Relaxed structures: Fm-3m PbS(110) on P21/c SrBiO3(010)

2 cells of PbS(110) on 1 of SrBiO3(010), with [001] along [100]; the film is strained by +0.9% and −0.1% in the plane and −0.5% along its normal. The learned potential PET-MAD placed the film on the substrate, for up to three pairs of terminations. DFT then relaxed up to 6 Å on each side of the interface, with the rest of the substrate held and the rest of the film rigid, and the same atoms of each slab alone.

The interface (16 Bi, 48 O, 22 Pb, 22 S and 16 Sr atoms), relaxed in r2SCAN+rVV10:
124
Lattice="5.9366 0 0 0 8.4787 0 0 0 60.48" pbc="T T F"
O 4.599 4.269 6.965
O 1.898 3.98 7.254
Sr 3.134 6.045 7.753
Bi 0.159 0.109 8.2
Bi 0.197 4.249 8.245
Sr 3.337 2.408 8.301
O 0.584 6.333 8.444
O 4.066 8.331 8.503
O 5.718 2.246 8.773
O 4.115 4.814 9.611
O 0.832 0.131 10.205
O 1.094 4.112 10.232
O 3.363 2.263 10.906
Sr 5.891 6.328 10.964
Bi 2.847 0.009 11.231
Bi 2.949 4.298 11.262
Sr 5.91 2.176 11.407
O 2.368 6.308 11.589
O 4.687 4.677 12.4
O 4.83 7.989 12.534
O 1.862 3.75 12.985
O 1.718 0.437 13.119
O 5.32 2.019 14.035
Sr 3.046 6.366 13.98
Bi 0 0 14.29
Bi 0 4.239 14.29
O 0.617 6.46 14.545
Sr 2.891 2.113 14.6
O 4.218 8.042 15.46
O 4.075 4.729 15.595
O 1.107 0.489 16.046
O 1.25 3.802 16.18
Sr 5.859 6.352 17.04
O 3.585 2.22 17.095
Bi 2.968 0 17.35
Bi 2.968 4.239 17.35
O 2.352 6.259 17.606
Sr 0.078 2.127 17.66
O 4.687 4.677 18.521
O 4.83 7.989 18.655
O 1.862 3.75 19.106
O 1.718 0.437 19.24
Sr 3.046 6.366 20.1
O 5.32 2.019 20.155
Bi 0 0 20.411
Bi 0 4.239 20.411
Sr 2.891 2.113 20.721
O 0.617 6.46 20.666
O 4.218 8.042 21.581
O 4.075 4.729 21.715
O 1.107 0.489 22.166
O 1.25 3.802 22.3
O 3.585 2.22 23.216
Sr 5.859 6.352 23.161
Bi 2.968 0 23.471
Bi 2.968 4.239 23.471
O 2.352 6.259 23.726
Sr 0.078 2.127 23.781
O 4.687 4.677 24.641
O 4.83 7.989 24.775
O 1.862 3.75 25.227
O 1.718 0.437 25.361
O 5.331 2.044 26.229
Sr 3.07 6.384 26.196
Bi 0.006 0.003 26.504
Bi 0 4.227 26.557
Sr 2.929 2.077 26.833
O 0.659 6.451 26.785
O 4.265 8.056 27.641
O 3.976 4.844 27.951
O 1.08 0.53 28.247
O 1.046 3.911 28.727
O 3.526 2.14 29.232
Sr 5.782 6.377 29.181
Bi 2.862 0.038 29.577
Bi 2.878 4.285 29.7
Sr 5.866 1.907 29.948
O 2.004 6.349 30.252
O 4.954 8.154 30.733
O 1.809 0.708 31.354
S 4.9 7.265 32.145
Pb 1.876 7.106 32.5
Pb 2.219 2.563 32.732
S 5.125 2.812 32.725
Pb 5.122 0.706 34.621
Pb 5.115 4.856 34.676
S 2.218 0.803 34.752
S 2.202 4.903 34.823
S 5.149 2.922 36.653
Pb 2.174 2.875 36.813
Pb 2.182 6.993 36.835
S 5.143 7.084 36.891
S 2.18 0.743 38.919
Pb 5.149 0.743 38.919
S 2.18 4.982 38.919
Pb 5.149 4.982 38.919
Pb 2.18 2.863 41.01
S 5.149 2.863 41.01
Pb 2.18 7.102 41.01
S 5.149 7.102 41.01
S 2.18 0.743 43.101
Pb 5.149 0.743 43.101
S 2.18 4.982 43.101
Pb 5.149 4.982 43.101
Pb 2.18 2.863 45.192
S 5.149 2.863 45.192
Pb 2.18 7.102 45.192
S 5.149 7.102 45.192
S 2.18 0.743 47.283
Pb 5.149 0.743 47.283
S 2.18 4.982 47.283
Pb 5.149 4.982 47.283
Pb 2.1 2.863 49.293
S 5.24 2.863 49.269
Pb 2.1 7.102 49.293
S 5.24 7.102 49.269
S 2.104 0.746 51.647
Pb 5.109 0.744 51.583
S 2.104 4.986 51.647
Pb 5.109 4.983 51.583
S 4.969 2.864 53.414
S 4.969 7.103 53.414
Pb 2.308 2.866 53.485
Pb 2.308 7.105 53.485

The strained slab of Fm-3m PbS(110) alone (22 Pb and 22 S atoms), relaxed in r2SCAN+rVV10:
44
Lattice="5.9366 0 0 0 8.4787 0 0 0 34.56" pbc="T T F"
Pb 2.317 2.866 6.911
Pb 1.927 7.106 6.907
S 5.002 2.868 6.973
S 5.205 7.108 6.965
S 2.119 0.749 8.737
S 2.118 4.984 8.737
Pb 5.095 0.749 8.805
Pb 5.095 4.987 8.804
Pb 2.091 2.866 11.084
S 5.269 2.867 11.105
Pb 2.123 7.105 11.1
S 5.219 7.106 11.117
S 2.179 0.746 13.102
Pb 5.147 0.746 13.102
S 2.178 4.986 13.102
Pb 5.147 4.986 13.102
Pb 2.178 2.866 15.194
S 5.147 2.866 15.194
Pb 2.178 7.105 15.194
S 5.147 7.105 15.194
S 2.179 0.746 17.285
Pb 5.147 0.746 17.285
S 2.178 4.986 17.285
Pb 5.147 4.986 17.285
Pb 2.178 2.866 19.376
S 5.147 2.866 19.376
Pb 2.178 7.105 19.376
S 5.147 7.105 19.376
S 2.179 0.746 21.467
Pb 5.147 0.746 21.467
S 2.178 4.986 21.467
Pb 5.147 4.986 21.467
Pb 2.099 2.866 23.477
S 5.238 2.866 23.453
Pb 2.099 7.106 23.477
S 5.238 7.106 23.453
S 2.102 0.75 25.831
Pb 5.107 0.747 25.766
S 2.102 4.989 25.831
Pb 5.107 4.986 25.766
S 4.967 2.867 27.598
S 4.967 7.107 27.598
Pb 2.306 2.869 27.669
Pb 2.306 7.109 27.669

The interface (16 Bi, 48 O, 22 Pb, 22 S and 16 Sr atoms), relaxed in r2SCAN+rVV10:
124
Lattice="5.9366 0 0 0 8.4787 0 0 0 60.48" pbc="T T F"
O 2.196 4.132 7.234
O 2.017 0.178 7.307
O 5.594 2.022 7.892
Sr 3.011 6.359 7.905
Bi 0.302 4.194 7.981
Bi 0.252 0.072 8.289
Sr 3.162 2.161 8.28
O 0.532 6.455 8.348
O 4.297 8.163 9.135
O 4.075 4.813 9.524
O 1.095 3.921 9.998
O 0.988 0.391 10.17
Sr 5.824 6.309 10.847
O 3.486 2.247 10.871
Bi 2.941 4.277 11.149
Bi 2.954 0.021 11.195
Sr 0.01 2.209 11.492
O 2.315 6.28 11.456
O 4.687 4.677 12.337
O 4.83 7.989 12.471
O 1.862 3.75 12.922
O 1.718 0.437 13.056
Sr 3.046 6.366 13.916
O 5.32 2.019 13.971
Bi 0 0 14.226
Bi 0 4.239 14.226
Sr 2.891 2.113 14.536
O 0.617 6.46 14.482
O 4.218 8.042 15.397
O 4.075 4.729 15.531
O 1.107 0.489 15.982
O 1.25 3.802 16.116
O 3.585 2.22 17.031
Sr 5.859 6.352 16.977
Bi 2.968 0 17.287
Bi 2.968 4.239 17.287
O 2.352 6.259 17.542
Sr 0.078 2.127 17.597
O 4.687 4.677 18.457
O 4.83 7.989 18.591
O 1.862 3.75 19.042
O 1.718 0.437 19.177
Sr 3.046 6.366 20.037
O 5.32 2.019 20.092
Bi 0 0 20.347
Bi 0 4.239 20.347
O 0.617 6.46 20.602
Sr 2.891 2.113 20.657
O 4.218 8.042 21.518
O 4.075 4.729 21.652
O 1.107 0.489 22.103
O 1.25 3.802 22.237
Sr 5.859 6.352 23.097
O 3.585 2.22 23.152
Bi 2.968 0 23.407
Bi 2.968 4.239 23.407
Sr 0.078 2.127 23.717
O 2.352 6.259 23.663
O 4.687 4.677 24.578
O 4.83 7.989 24.712
O 1.862 3.75 25.163
O 1.718 0.437 25.297
O 5.337 2.062 26.155
Sr 3.011 6.379 26.346
Bi 5.932 0.011 26.43
Bi 0.003 4.2 26.435
O 0.487 6.405 26.612
Sr 2.918 2.095 26.817
O 4.175 8.223 27.621
O 4.222 4.603 27.715
O 1.187 0.428 28.08
O 1.216 3.803 28.187
O 2.616 6.391 28.98
Sr 0.14 6.304 29.112
O 3.729 2.176 29.209
Bi 3.086 4.317 29.547
Sr 0.145 1.968 29.587
Bi 3.131 8.447 29.585
O 5.078 8.137 30.456
O 4.85 4.816 30.84
S 1.654 2.662 32.292
Pb 4.839 6.823 32.315
Pb 4.636 2.97 32.433
S 1.78 6.832 32.36
Pb 1.726 0.529 34.21
Pb 1.713 4.798 34.336
S 4.677 0.531 34.454
S 4.641 4.642 34.522
Pb 4.684 2.574 36.515
S 1.698 6.853 36.546
Pb 4.667 6.948 36.503
S 1.696 2.584 36.586
Pb 1.698 0.468 38.592
S 4.667 0.468 38.592
Pb 1.698 4.708 38.592
S 4.666 4.708 38.592
S 1.698 2.588 40.683
Pb 4.666 2.588 40.683
S 1.698 6.827 40.683
Pb 4.666 6.827 40.683
Pb 1.698 0.468 42.774
S 4.667 0.468 42.774
Pb 1.698 4.708 42.774
S 4.666 4.708 42.774
S 1.698 2.588 44.865
Pb 4.666 2.588 44.865
S 1.698 6.827 44.865
Pb 4.666 6.827 44.865
Pb 1.698 0.468 46.956
S 4.667 0.468 46.956
Pb 1.698 4.708 46.956
S 4.666 4.708 46.956
S 1.789 2.588 48.942
S 1.789 6.828 48.942
Pb 4.587 2.588 48.966
Pb 4.587 6.828 48.966
Pb 1.658 0.469 51.256
S 4.59 0.472 51.32
Pb 1.658 4.708 51.256
S 4.59 4.711 51.32
S 1.518 2.589 53.087
S 1.518 6.829 53.087
Pb 4.794 2.591 53.158
Pb 4.794 6.831 53.158
